Relaxed surfaces of MgZn2 (P63/mmc)

Miller indices refer to the conventional cell with roughly a = 5.2 Å, c = 8.5 Å. A slab's termination, or an adsorbate's site, needn't be the most stable one. Unless it was free, the lattice is the bulk crystal's, which may come from another functional.

A (10-10) slab (12 Mg and 24 Zn atoms), relaxed in r2SCAN:
36
Lattice="5.1316 0 0 0 8.4267 0 0 0 26.2181" pbc="T T F"
Zn 2.566 6.32 7.013
Mg 0 4.752 7.199
Mg 0 7.888 7.199
Zn 1.234 2.107 7.835
Zn 3.897 2.107 7.835
Zn 2.566 0.012 8.51
Zn 2.566 4.201 8.51
Zn 1.281 6.32 9.401
Zn 3.85 6.32 9.401
Mg 0 0.532 10.12
Zn 2.566 2.107 10.131
Mg 0 3.681 10.12
Mg 2.566 4.735 11.611
Zn 0 6.32 11.591
Mg 2.566 7.905 11.611
Zn 1.303 2.107 12.34
Zn 3.829 2.107 12.34
Zn 0 0 13.109
Zn 0 4.213 13.109
Zn 1.303 6.32 13.878
Zn 3.829 6.32 13.878
Mg 2.566 0.522 14.607
Zn 0 2.107 14.627
Mg 2.566 3.691 14.607
Mg 0 4.746 16.098
Zn 2.566 6.32 16.087
Mg 0 7.894 16.098
Zn 1.281 2.107 16.818
Zn 3.85 2.107 16.818
Zn 2.566 4.225 17.708
Zn 2.566 8.415 17.708
Zn 1.234 6.32 18.383
Zn 3.897 6.32 18.383
Mg 0 0.539 19.019
Mg 0 3.674 19.019
Zn 2.566 2.107 19.205

A (10-10) slab (12 Mg and 24 Zn atoms), relaxed in r2SCAN:
36
Lattice="5.1316 0 0 0 8.4267 0 0 0 27.6522" pbc="T T F"
Zn 0 4.279 7.389
Zn 1.284 6.389 7.829
Zn 3.847 6.389 7.829
Mg 2.566 0.491 8.527
Zn 0 2.062 8.48
Mg 2.566 3.693 8.517
Mg 0 7.92 10.038
Zn 2.566 6.317 10.075
Mg 0 4.752 10.195
Zn 1.264 2.094 10.754
Zn 3.867 2.094 10.754
Zn 2.566 4.195 11.59
Zn 2.566 8.414 11.569
Zn 1.265 6.301 12.379
Zn 3.867 6.301 12.379
Mg 0 0.509 13.054
Zn 2.566 2.083 13.07
Mg 0 3.665 13.097
Mg 2.566 4.723 14.599
Zn 0 6.296 14.583
Mg 2.566 7.878 14.555
Zn 1.301 2.087 15.273
Zn 3.83 2.087 15.273
Zn 0 4.2 16.083
Zn 0 8.409 16.062
Zn 1.301 6.308 16.898
Zn 3.83 6.308 16.898
Mg 2.566 0.538 17.457
Zn 0 2.103 17.577
Mg 2.566 3.706 17.615
Mg 0 4.705 19.125
Mg 0 7.906 19.136
Zn 2.566 6.276 19.173
Zn 1.282 2.176 19.824
Zn 3.85 2.176 19.824
Zn 2.566 0.066 20.263

A (0001) slab (8 Mg and 16 Zn atoms), relaxed in r2SCAN with the first 12 atoms held:
24
Lattice="5.1316 0 0 -2.5658 4.4441 0 0 0 29.5937" pbc="T T F"
Zn 1.303 0.752 11.373
Zn 3.828 0.752 11.373
Zn 2.566 2.939 11.373
Mg 0 2.963 12.953
Zn 0 0 13.48
Mg 2.566 1.481 14.007
Zn 0 1.505 15.587
Zn -1.262 3.692 15.587
Zn 1.262 3.692 15.587
Mg 2.566 1.481 17.166
Zn 0 0 17.693
Mg 0 2.963 18.22
Zn 0 1.494 7.068
Zn -1.272 3.697 7.068
Zn 1.272 3.697 7.068
Mg 2.566 1.481 8.583
Zn 0 0 9.244
Mg 0 2.963 9.803
Zn 1.295 0.748 19.828
Zn 3.836 0.748 19.828
Zn 2.566 2.948 19.828
Mg 0 2.963 21.492
Zn 0 0 22.089
Mg 2.566 1.481 22.408

A (10-12) slab (16 Mg and 32 Zn atoms), relaxed in r2SCAN:
48
Lattice="5.1316 0 0 0 12.2478 0 0 0 26.2961" pbc="T T F"
Mg 0 3.257 7.427
Zn 1.288 0.684 7.648
Zn 3.843 0.684 7.648
Mg 2.566 10.279 7.96
Zn 0 6.256 8.124
Zn 0 8.653 8.431
Zn 2.566 2.632 8.544
Zn 0 11.181 8.917
Mg 2.566 7.249 9.017
Zn 1.279 4.61 9.538
Zn 3.852 4.61 9.538
Mg 0 1.848 10.072
Mg 2.566 0.055 10.274
Zn 1.299 9.587 10.55
Zn 3.832 9.587 10.55
Mg 0 6.929 10.972
Zn 2.566 2.948 11.163
Zn 2.566 5.482 11.604
Zn 0 11.56 11.618
Zn 2.566 8.048 12.092
Mg 0 4.042 12.253
Zn 1.31 1.322 12.657
Zn 3.821 1.322 12.657
Mg 2.566 10.872 13.043
Mg 0 9.093 13.253
Zn 1.256 6.396 13.639
Zn 3.876 6.396 13.639
Mg 2.566 3.677 14.043
Zn 0 11.918 14.204
Zn 0 2.236 14.692
Zn 2.566 8.406 14.678
Zn 0 4.77 15.133
Mg 2.566 0.789 15.324
Zn 1.267 10.379 15.746
Zn 3.865 10.379 15.746
Mg 0 7.663 16.022
Mg 2.566 5.87 16.224
Zn 1.287 3.109 16.758
Zn 3.845 3.109 16.758
Mg 0 0.469 17.279
Zn 2.566 8.785 17.379
Zn 0 5.086 17.752
Zn 2.566 11.313 17.865
Zn 2.566 1.462 18.172
Mg 0 9.687 18.336
Zn 1.277 7.034 18.648
Zn 3.854 7.034 18.648
Mg 2.566 4.461 18.869

A (10-11) slab (24 Mg and 48 Zn atoms), relaxed in r2SCAN with the first 26 atoms held:
72
Lattice="9.8662 0 0 -2.669 9.91 0 0 0 26.1127" pbc="T T F"
Mg 0.48 0.129 11.091
Mg -0.855 5.084 11.091
Zn 2.729 2.042 11.675
Zn 2.051 4.559 11.675
Zn 1.394 6.997 11.675
Zn 0.717 9.514 11.675
Zn 4.528 3.877 11.992
Zn 3.194 8.832 11.992
Zn 7.662 0.756 12.309
Zn 7.005 3.194 12.309
Zn 6.328 5.711 12.309
Zn 5.671 8.149 12.309
Mg 0.045 2.669 12.893
Mg -1.289 7.624 12.893
Mg 4.978 1.341 13.548
Mg 3.644 6.296 13.548
Zn 2.072 0.558 13.609
Zn 0.738 5.513 13.609
Zn 8.127 4.846 13.957
Zn 6.792 9.801 13.957
Zn 5.65 4.179 14.306
Zn 4.315 9.134 14.306
Mg 2.744 3.396 14.367
Mg 1.409 8.351 14.367
Mg 7.677 2.068 15.022
Mg 6.342 7.023 15.022
Mg 0.557 8.12 7.306
Zn 5.312 0.142 7.689
Zn 3.34 7.503 7.69
Zn 4.797 2.592 7.804
Zn 4.121 5.138 7.803
Zn 7.197 1.897 7.991
Zn 5.875 6.939 7.994
Zn -1.447 6.224 8.243
Zn -2.129 8.757 8.247
Zn -0.209 1.231 8.336
Zn -0.898 3.775 8.329
Mg 2.649 0.819 8.859
Mg 1.375 5.578 8.853
Mg 4.995 9.306 9.408
Mg 6.382 4.39 9.463
Zn 3.363 3.564 9.613
Zn 2.102 8.537 9.697
Zn 0.9 2.898 10
Zn -0.399 7.862 10.044
Zn 7.014 7.202 10.346
Zn 8.287 2.237 10.373
Mg 5.412 1.452 10.45
Mg 4.086 6.423 10.456
Zn 0.686 1.553 15.644
Zn 0.023 3.962 15.629
Zn -0.669 6.481 15.651
Zn -1.302 8.92 15.65
Zn 3.201 0.884 15.91
Zn 1.856 5.796 15.923
Zn 5.652 0.178 16.178
Zn 3.622 7.642 16.171
Zn 5.015 2.706 16.349
Zn 4.354 5.14 16.334
Mg 5.959 9.581 16.895
Mg 7.177 4.589 17.023
Mg 0.878 8.207 17.501
Mg 2.383 3.301 17.578
Zn -0.607 2.503 17.726
Zn -1.974 7.437 17.726
Zn 6.861 1.735 17.905
Zn 5.447 6.907 17.903
Mg 1.486 0.432 18.235
Mg 0.127 5.316 18.217
Zn 4.297 1.024 18.313
Zn 2.889 6.225 18.307
Mg 3.562 8.935 18.812

A (10-13) slab (20 Mg and 40 Zn atoms), relaxed in r2SCAN with the first 19 atoms held:
60
Lattice="5.1316 0 0 2.5658 15.772 0 0 0 25.9814" pbc="T T F"
Zn 3.828 13.777 10.913
Zn 6.435 13.777 10.913
Mg 2.566 0.717 11.068
Zn 5.132 4.649 11.698
Zn 2.566 8.259 11.909
Zn 5.132 11.869 12.119
Mg 5.132 0.028 12.75
Zn 1.303 2.741 12.904
Zn 3.828 2.741 12.904
Mg 2.566 5.473 13.046
Mg 5.132 7.288 13.146
Zn 5.132 14.267 13.096
Zn 3.869 10.02 13.288
Zn 6.394 10.02 13.288
Mg 2.566 12.733 13.442
Zn 2.566 0.892 14.073
Zn 5.132 4.502 14.283
Zn 2.566 8.112 14.494
Mg 5.132 12.044 15.124
Zn 2.566 15.417 7.384
Zn 2.566 3.667 7.598
Mg 5.132 7.6 8.093
Zn 3.864 10.239 8.227
Zn 6.399 10.239 8.227
Mg 2.566 12.826 8.187
Zn 2.566 5.963 8.28
Zn 1.286 1.682 8.403
Zn 3.845 1.682 8.403
Mg 5.132 14.771 8.372
Mg 5.132 4.436 8.563
Zn 2.566 8.337 9.226
Zn 5.132 12.065 9.425
Zn 2.566 15.705 9.92
Mg 2.566 3.771 10.438
Zn 1.268 6.478 10.522
Zn 3.863 6.478 10.522
Zn 5.132 2.305 10.689
Mg 5.132 9.226 10.711
Mg 2.566 11.063 10.774
Zn 3.817 14.734 15.269
Zn 6.447 14.734 15.269
Mg 5.132 1.716 15.364
Mg 2.566 3.543 15.481
Zn 2.566 10.553 15.472
Zn 1.297 6.284 15.678
Zn 3.835 6.284 15.678
Mg 5.132 8.981 15.738
Zn 2.566 12.966 16.684
Zn 2.566 0.653 16.774
Zn 5.132 4.41 16.962
Mg 2.566 8.329 17.637
Zn 3.868 11.033 17.691
Zn 6.395 11.033 17.691
Mg 5.132 13.678 17.685
Mg 2.566 15.658 17.791
Zn 1.289 2.491 17.949
Zn 3.842 2.491 17.949
Zn 5.132 6.785 17.927
Mg 2.566 5.141 18.098
Zn 5.132 9.09 18.6

A (20-21) slab (20 Mg and 40 Zn atoms), relaxed in r2SCAN with the first 20 atoms held:
60
Lattice="5.1316 0 0 2.5658 17.4295 0 0 0 24.5705" pbc="T T F"
Mg 5.132 6.883 10.472
Zn 2.566 2.941 10.965
Mg 2.566 16.428 11.457
Zn 3.869 9.244 11.849
Zn 6.394 9.244 11.849
Mg 5.132 11.976 11.815
Zn 2.566 0.52 11.883
Zn 2.566 7.015 12.039
Zn 1.262 4.786 12.229
Zn 3.869 4.786 12.229
Zn 2.566 13.51 12.195
Mg 5.132 2.054 12.263
Mg 5.132 15.031 12.621
Zn 2.566 11.089 13.113
Mg 5.132 7.147 13.606
Mg 2.566 2.695 13.964
Zn 2.566 8.668 14.031
Zn 3.869 17.392 13.997
Zn 6.394 17.392 13.997
Zn 2.566 15.163 14.188
Mg 2.565 0.167 7.229
Zn 5.13 1.593 7.471
Zn 3.805 10.34 7.507
Zn 6.458 10.34 7.506
Mg 2.565 13.03 7.531
Zn 5.134 8.093 7.674
Zn 5.132 14.725 7.722
Zn 1.266 5.872 7.849
Zn 3.866 5.874 7.848
Mg 2.566 3.175 7.85
Mg 2.566 16.137 8.269
Zn 5.132 12.261 8.644
Mg 2.567 8.239 9.12
Mg 5.132 3.8 9.573
Zn 1.257 1.111 9.683
Zn 3.876 1.111 9.686
Zn 5.131 9.792 9.712
Zn 5.134 16.293 9.88
Zn 2.565 5.357 10.003
Zn 3.838 14.055 10.039
Zn 6.425 14.055 10.041
Mg 2.565 11.309 10.096
Zn 5.131 4.178 14.338
Mg 5.131 10.226 14.351
Zn 3.872 12.909 14.427
Zn 6.39 12.909 14.427
Mg 2.565 5.786 14.977
Zn 5.132 1.746 15.418
Mg 5.131 15.32 15.815
Zn 1.282 8.127 16.231
Zn 3.851 8.128 16.231
Mg 2.567 10.868 16.233
Zn 5.131 5.895 16.343
Zn 2.567 16.745 16.317
Mg 2.566 0.992 16.523
Zn 1.327 3.668 16.555
Zn 3.805 3.665 16.556
Zn 5.131 12.538 16.7
Mg 2.566 13.956 16.863
Zn 5.133 10.126 17.155

A (11-22) slab (20 Mg and 40 Zn atoms), relaxed in r2SCAN:
60
Lattice="8.8881 0 0 0 9.8662 0 0 0 25.2771" pbc="T T F"
Zn 2.906 0.482 7.398
Mg 7.356 1.87 8.035
Mg 5.958 6.729 8.019
Zn 4.413 2.325 8.148
Zn 0.707 9.668 8.119
Zn 8.234 4.729 8.2
Zn 3.662 4.855 8.157
Zn 5.137 9.705 8.184
Zn 8.822 7.126 8.273
Mg 1.506 2.741 8.368
Mg 2.931 7.648 8.377
Zn 5.95 4.067 9.233
Zn 7.348 9.052 9.172
Mg 1.502 5.424 10.097
Mg 2.929 0.476 10.242
Zn 0.005 0.922 10.414
Zn 3.703 3.407 10.435
Zn 8.129 3.428 10.415
Zn 4.456 5.864 10.438
Zn 0.717 8.313 10.436
Zn 5.213 8.361 10.396
Mg 5.907 1.379 10.707
Mg 7.4 6.294 10.726
Zn 1.501 2.742 11.515
Zn 2.936 7.658 11.513
Mg 7.413 9.009 12.332
Mg 5.929 4.06 12.38
Zn 8.138 2.033 12.65
Zn 3.682 2.079 12.618
Zn 0 4.528 12.639
Zn 0.75 7.024 12.628
Zn 4.444 9.461 12.639
Zn 5.206 6.977 12.659
Mg 1.475 0.048 12.945
Mg 2.96 4.996 12.897
Zn 5.952 1.398 13.764
Zn 7.387 6.314 13.762
Mg 1.488 2.762 14.551
Mg 2.981 7.677 14.57
Zn 8.171 0.743 14.841
Zn 4.432 3.192 14.839
Zn 5.185 5.649 14.842
Zn 3.675 0.696 14.881
Zn 0.759 5.628 14.862
Zn 8.883 8.134 14.863
Mg 5.959 8.581 15.035
Mg 7.386 3.633 15.18
Zn 2.938 4.99 16.044
Zn 1.54 0.005 16.105
Mg 5.957 1.408 16.9
Mg 7.382 6.315 16.909
Zn 0.066 1.931 17.004
Zn 5.227 4.201 17.12
Zn 0.654 4.328 17.077
Zn 4.475 6.731 17.129
Zn 3.751 9.218 17.093
Mg 1.533 7.186 17.242
Zn 8.182 9.255 17.158
Mg 2.93 2.327 17.258
Zn 5.982 8.575 17.879

A (11-23) slab (24 Mg and 48 Zn atoms), relaxed in r2SCAN with the first 29 atoms held:
72
Lattice="8.8881 0 0 4.4441 11.4131 0 0 0 25.6714" pbc="T T F"
Mg 2.963 6.611 10.816
Zn 5.949 2.936 10.934
Zn 5.197 8.629 10.949
Zn 9.641 8.656 10.919
Mg 7.407 10.674 11.052
Zn 4.444 11.063 11.407
Mg 5.925 0.039 11.763
Zn 3.692 2.057 11.896
Zn 8.136 2.084 11.866
Zn 7.383 7.777 11.881
Mg 10.369 4.102 11.999
Zn 4.444 4.491 12.355
Mg 7.407 4.88 12.71
Zn 1.505 1.205 12.828
Zn 5.197 6.926 12.813
Zn 9.641 6.898 12.843
Mg 11.851 8.944 12.946
Zn 8.888 9.333 13.302
Mg 5.925 9.722 13.657
Zn 8.136 0.326 13.79
Zn 3.692 0.354 13.76
Zn 2.939 6.047 13.775
Mg 5.925 2.372 13.894
Zn 8.888 2.761 14.249
Mg 2.963 3.15 14.604
Zn 5.197 5.168 14.738
Zn 9.641 5.195 14.707
Zn 10.393 10.888 14.723
Mg 7.407 7.213 14.841
Zn 0.8 0.938 7.38
Mg 2.872 2.835 7.415
Zn 8.755 3.167 7.637
Mg 5.947 3.669 7.956
Zn 8.07 5.653 8.036
Zn 3.75 5.543 8.07
Zn 7.37 11.313 8.165
Mg 10.384 7.526 8.255
Zn 4.38 7.863 8.586
Mg 7.386 8.368 8.782
Zn 5.161 10.327 8.905
Mg 7.368 0.926 9.034
Zn 10.37 4.701 8.994
Zn 9.533 10.339 8.978
Zn 4.538 1.392 9.383
Zn 11.779 9.557 9.877
Mg 1.467 1.805 9.986
Zn 3.685 3.829 9.984
Zn 8.131 3.838 10.059
Mg 5.945 5.877 10.087
Zn 8.882 6.239 10.459
Zn 4.451 7.585 15.201
Mg 10.383 7.982 15.466
Zn 12.584 9.987 15.607
Mg 1.473 0.615 15.669
Zn 8.113 9.993 15.683
Zn 7.348 4.285 15.782
Zn 4.552 1.017 16.28
Mg 7.376 1.498 16.623
Zn 5.106 3.49 16.692
Zn 9.616 3.461 16.706
Zn 5.929 9.1 16.722
Mg 2.924 5.432 16.903
Zn 8.829 5.897 17.131
Mg 5.956 6.264 17.383
Zn 2.955 2.52 17.492
Zn 8.156 8.294 17.627
Mg 10.405 10.214 17.639
Zn 3.708 8.212 17.65
Zn 4.359 10.735 17.996
Mg 7.308 11.044 18.239
Zn 0.823 1.531 18.293
Zn 10.38 7.467 18.272

A (20-23) slab (24 Mg and 48 Zn atoms), relaxed in r2SCAN with the first 30 atoms held:
72
Lattice="5.1316 0 0 2.5658 21.4892 0 0 0 25.4564" pbc="T T F"
Zn 2.566 3.852 10.609
Mg 5.132 20.612 10.645
Mg 2.566 13.723 10.863
Zn 1.262 5.971 11.326
Zn 3.869 5.971 11.326
Zn 2.566 16.693 11.354
Zn 2.566 19.279 11.48
Zn 5.132 0.376 11.607
Zn 3.828 11.099 11.635
Zn 6.435 11.099 11.635
Mg 5.132 3.346 12.098
Mg 5.132 17.947 12.315
Mg 5.132 8.488 12.388
Zn 5.132 13.218 12.352
Mg 2.566 1.6 12.605
Zn 2.566 4.57 13.096
Zn 3.828 15.337 13.068
Zn 6.435 15.337 13.068
Zn 2.566 7.156 13.223
Zn 2.566 9.742 13.35
Zn 3.869 20.465 13.377
Zn 6.394 20.465 13.377
Mg 2.566 12.712 13.84
Zn 5.132 1.095 14.094
Mg 5.132 5.824 14.058
Mg 2.566 17.854 14.131
Mg 5.132 10.966 14.348
Zn 1.303 3.214 14.811
Zn 3.828 3.214 14.811
Zn 5.132 13.936 14.839
Mg 5.133 1.974 7.347
Mg 5.133 16.489 7.634
Zn 2.565 0.603 7.904
Zn 5.135 19.638 7.945
Zn 2.566 3.234 8.004
Zn 3.847 13.95 8.224
Zn 6.416 13.952 8.23
Mg 2.565 6.042 8.668
Mg 2.568 20.682 8.711
Zn 2.567 16.027 8.799
Mg 2.567 11.354 8.942
Mg 5.132 4.429 9.108
Zn 5.132 7.312 9.449
Zn 3.855 18.129 9.531
Zn 6.414 18.132 9.524
Zn 5.13 9.79 9.695
Zn 5.13 12.364 9.707
Zn 1.279 1.737 9.924
Zn 3.854 1.736 9.922
Mg 5.132 15.468 10.442
Mg 2.567 8.56 10.473
Zn 5.13 16.497 14.997
Zn 5.129 19.08 15.085
Zn 1.28 8.329 15.162
Zn 3.852 8.331 15.163
Mg 2.566 0.55 15.493
Zn 2.566 10.442 15.898
Mg 2.564 15.158 15.933
Mg 2.566 5.773 16.018
Mg 2.565 20.197 16.187
Zn 3.844 12.529 16.524
Zn 6.419 12.526 16.524
Zn 5.131 1.906 16.7
Zn 5.13 4.47 16.774
Zn 5.132 6.887 16.786
Zn 3.807 17.626 16.919
Zn 6.454 17.624 16.919
Mg 5.133 9.958 17.107
Mg 2.566 2.941 17.464
Zn 5.133 19.684 17.657
Zn 1.32 0.336 18.139
Zn 3.811 0.336 18.136

A (10-13) slab (40 Mg and 80 Zn atoms), relaxed in r2SCAN:
120
Lattice="10.2631 0 0 2.5658 15.772 0 0 0 26.1919" pbc="T T F"
Zn 2.565 15.445 7.396
Zn 2.567 3.67 7.607
Zn 7.693 3.655 7.589
Mg 5.12 7.6 8.065
Mg 10.275 7.601 8.073
Mg 2.566 12.839 8.141
Zn 7.705 5.957 8.246
Zn 3.856 10.241 8.19
Zn 11.542 10.241 8.189
Zn 6.396 10.26 8.21
Zn 8.998 10.258 8.211
Zn 2.563 5.975 8.261
Zn 1.289 1.694 8.431
Zn 8.976 1.697 8.443
Mg 7.7 12.871 8.365
Mg 5.101 14.833 8.424
Mg 10.294 14.831 8.423
Zn 3.831 1.732 8.517
Zn 6.428 1.73 8.513
Mg 5.134 4.419 8.565
Mg 10.261 4.43 8.553
Zn 2.569 8.345 9.222
Zn 7.696 8.334 9.174
Zn 5.125 12.094 9.37
Zn 10.27 12.087 9.377
Zn 7.697 15.547 9.443
Zn 2.569 15.732 9.959
Mg 2.564 3.779 10.466
Mg 7.703 3.775 10.454
Zn 1.271 6.47 10.514
Zn 3.86 6.465 10.512
Zn 6.398 6.463 10.483
Zn 8.999 6.466 10.491
Zn 5.134 2.193 10.745
Zn 10.263 2.323 10.722
Mg 5.118 9.213 10.681
Mg 10.278 9.216 10.685
Mg 2.566 11.066 10.746
Mg 7.696 11.032 10.784
Zn 3.823 13.767 10.863
Zn 6.439 13.818 10.892
Zn 8.957 13.814 10.89
Zn 11.574 13.766 10.867
Mg 2.579 0.724 11.069
Mg 7.684 0.724 11.07
Zn 5.134 4.642 11.692
Zn 10.263 4.677 11.735
Zn 7.697 8.243 11.838
Zn 2.566 8.259 11.885
Zn 5.14 11.864 12.046
Zn 10.257 11.863 12.051
Mg 5.13 0.021 12.774
Mg 10.264 0.046 12.806
Zn 3.825 2.721 12.923
Zn 6.438 2.723 12.919
Zn 1.309 2.761 12.946
Zn 8.956 2.759 12.939
Mg 2.568 5.479 13.065
Mg 7.695 5.478 13.056
Mg 5.129 7.282 13.127
Mg 10.265 7.283 13.136
Zn 5.132 14.267 13.096
Zn 10.263 14.267 13.096
Zn 6.388 10 13.246
Zn 3.872 10.04 13.269
Zn 9.004 10.002 13.253
Zn 11.522 10.038 13.273
Mg 2.567 12.74 13.418
Mg 7.697 12.715 13.385
Zn 2.557 0.897 14.146
Zn 7.704 0.898 14.141
Zn 5.131 4.502 14.306
Zn 10.263 4.518 14.354
Zn 2.564 8.119 14.499
Zn 7.698 8.084 14.457
Mg 5.118 12.037 15.123
Mg 10.276 12.037 15.122
Zn 3.824 14.715 15.3
Zn 11.569 14.719 15.302
Zn 6.44 14.766 15.329
Zn 8.953 14.767 15.325
Mg 5.131 1.695 15.446
Mg 10.265 1.729 15.408
Zn 2.564 10.568 15.447
Mg 2.58 3.548 15.511
Mg 7.682 3.545 15.507
Zn 7.698 10.438 15.47
Zn 1.299 6.298 15.709
Zn 3.837 6.296 15.68
Zn 6.426 6.291 15.678
Zn 8.962 6.295 15.701
Mg 5.134 8.982 15.725
Mg 10.257 8.986 15.738
Zn 7.694 12.801 16.233
Zn 2.566 12.986 16.749
Zn 2.573 0.667 16.822
Zn 7.691 0.674 16.815
Zn 5.128 4.416 16.97
Zn 10.264 4.427 17.018
Mg 2.563 8.342 17.627
Mg 7.699 8.331 17.639
Zn 3.866 11.029 17.675
Zn 11.532 11.031 17.679
Zn 8.985 11.064 17.749
Zn 6.408 11.067 17.761
Mg 5.162 13.7 17.768
Mg 10.232 13.702 17.769
Mg 2.563 15.662 17.827
Zn 5.134 6.786 17.931
Zn 10.255 6.804 17.946
Zn 1.301 2.501 17.982
Zn 3.842 2.52 18.002
Zn 6.418 2.52 18.003
Zn 8.962 2.503 17.981
Mg 2.577 5.161 18.126
Mg 7.685 5.16 18.119
Mg 7.697 15.695 18.051
Zn 5.131 9.091 18.585
Zn 10.267 9.106 18.603
Zn 7.698 13.088 18.796

A (20-21) slab (40 Mg and 80 Zn atoms), relaxed in r2SCAN:
120
Lattice="10.2631 0 0 2.5658 17.4295 0 0 0 25.0629" pbc="T T F"
Zn 10.265 3.906 7.428
Mg 2.585 0.141 7.733
Mg 7.676 0.143 7.735
Zn 10.265 1.511 7.935
Zn 5.136 1.585 7.976
Zn 3.801 10.341 7.971
Zn 6.461 10.345 7.97
Zn 8.94 10.354 7.962
Zn 11.584 10.35 7.957
Mg 2.567 13.04 7.999
Mg 7.695 13.036 8
Zn 5.13 8.104 8.154
Zn 10.261 8.115 8.189
Zn 5.138 14.741 8.205
Zn 10.257 14.747 8.21
Zn 1.298 5.89 8.316
Zn 8.965 5.89 8.322
Mg 2.585 3.181 8.36
Mg 7.68 3.178 8.363
Zn 3.879 5.881 8.37
Zn 6.386 5.882 8.373
Mg 2.566 16.166 8.735
Mg 7.7 16.136 8.764
Zn 5.131 12.268 9.096
Zn 10.262 12.282 9.088
Mg 2.562 8.238 9.574
Mg 7.702 8.24 9.576
Mg 5.132 3.802 10.1
Zn 1.255 1.12 10.197
Zn 3.87 1.119 10.187
Zn 6.393 1.119 10.195
Zn 9.006 1.12 10.198
Zn 5.129 9.81 10.181
Zn 10.265 9.847 10.184
Mg 10.263 3.792 10.254
Zn 5.136 16.298 10.395
Zn 10.259 16.3 10.395
Zn 2.564 5.352 10.516
Zn 7.701 5.351 10.518
Zn 3.841 14.065 10.493
Zn 6.423 14.058 10.506
Zn 8.967 14.062 10.509
Zn 11.558 14.067 10.498
Mg 2.567 11.314 10.554
Mg 7.695 11.314 10.555
Mg 10.262 6.876 10.945
Mg 5.131 6.888 10.97
Zn 2.566 2.944 11.499
Zn 7.697 2.939 11.509
Mg 2.566 16.424 11.929
Mg 7.696 16.422 11.941
Mg 10.264 12.005 12.246
Zn 3.868 9.242 12.31
Zn 6.396 9.246 12.305
Zn 8.993 9.231 12.279
Zn 11.533 9.23 12.282
Mg 5.133 11.974 12.277
Zn 2.566 0.503 12.41
Zn 7.695 0.5 12.422
Zn 2.561 7.014 12.532
Zn 7.702 7.016 12.531
Zn 2.568 13.53 12.64
Zn 7.697 13.527 12.652
Mg 10.262 2.025 12.817
Mg 5.13 2.056 12.786
Zn 1.27 4.8 12.784
Zn 3.867 4.784 12.758
Zn 6.395 4.788 12.753
Zn 8.993 4.8 12.781
Mg 5.133 15.037 13.122
Mg 10.263 15.036 13.134
Zn 2.566 11.091 13.554
Zn 7.698 11.086 13.564
Mg 5.132 7.143 14.093
Mg 10.265 7.154 14.118
Mg 2.568 2.716 14.508
Mg 7.696 2.716 14.509
Zn 2.562 8.679 14.545
Zn 7.699 8.678 14.547
Zn 3.862 17.398 14.554
Zn 6.406 17.402 14.557
Zn 8.987 17.395 14.57
Zn 11.534 17.392 14.565
Zn 2.57 15.16 14.668
Zn 7.693 15.162 14.668
Mg 10.264 10.238 14.809
Zn 5.134 4.22 14.882
Zn 10.261 4.183 14.879
Zn 3.87 12.912 14.868
Zn 6.393 12.911 14.876
Zn 9.008 12.91 14.866
Zn 11.52 12.91 14.865
Mg 5.131 10.228 14.963
Mg 2.561 5.79 15.487
Mg 7.702 5.792 15.489
Zn 10.264 1.748 15.975
Zn 5.132 1.762 15.967
Mg 5.128 15.324 16.299
Mg 10.263 15.294 16.328
Zn 1.299 8.14 16.741
Zn 3.877 8.148 16.69
Zn 6.384 8.15 16.693
Zn 8.965 8.14 16.747
Mg 7.678 10.849 16.703
Mg 2.583 10.852 16.7
Zn 5.133 5.926 16.909
Zn 10.265 5.915 16.873
Zn 2.572 16.712 16.853
Zn 7.691 16.718 16.858
Mg 2.568 0.994 17.063
Mg 7.696 0.99 17.064
Zn 1.323 3.676 17.101
Zn 3.802 3.685 17.093
Zn 6.462 3.689 17.092
Zn 8.942 3.68 17.106
Zn 5.128 12.445 17.086
Zn 10.262 12.519 17.128
Mg 2.587 13.887 17.328
Mg 7.678 13.889 17.33
Zn 10.262 10.124 17.635
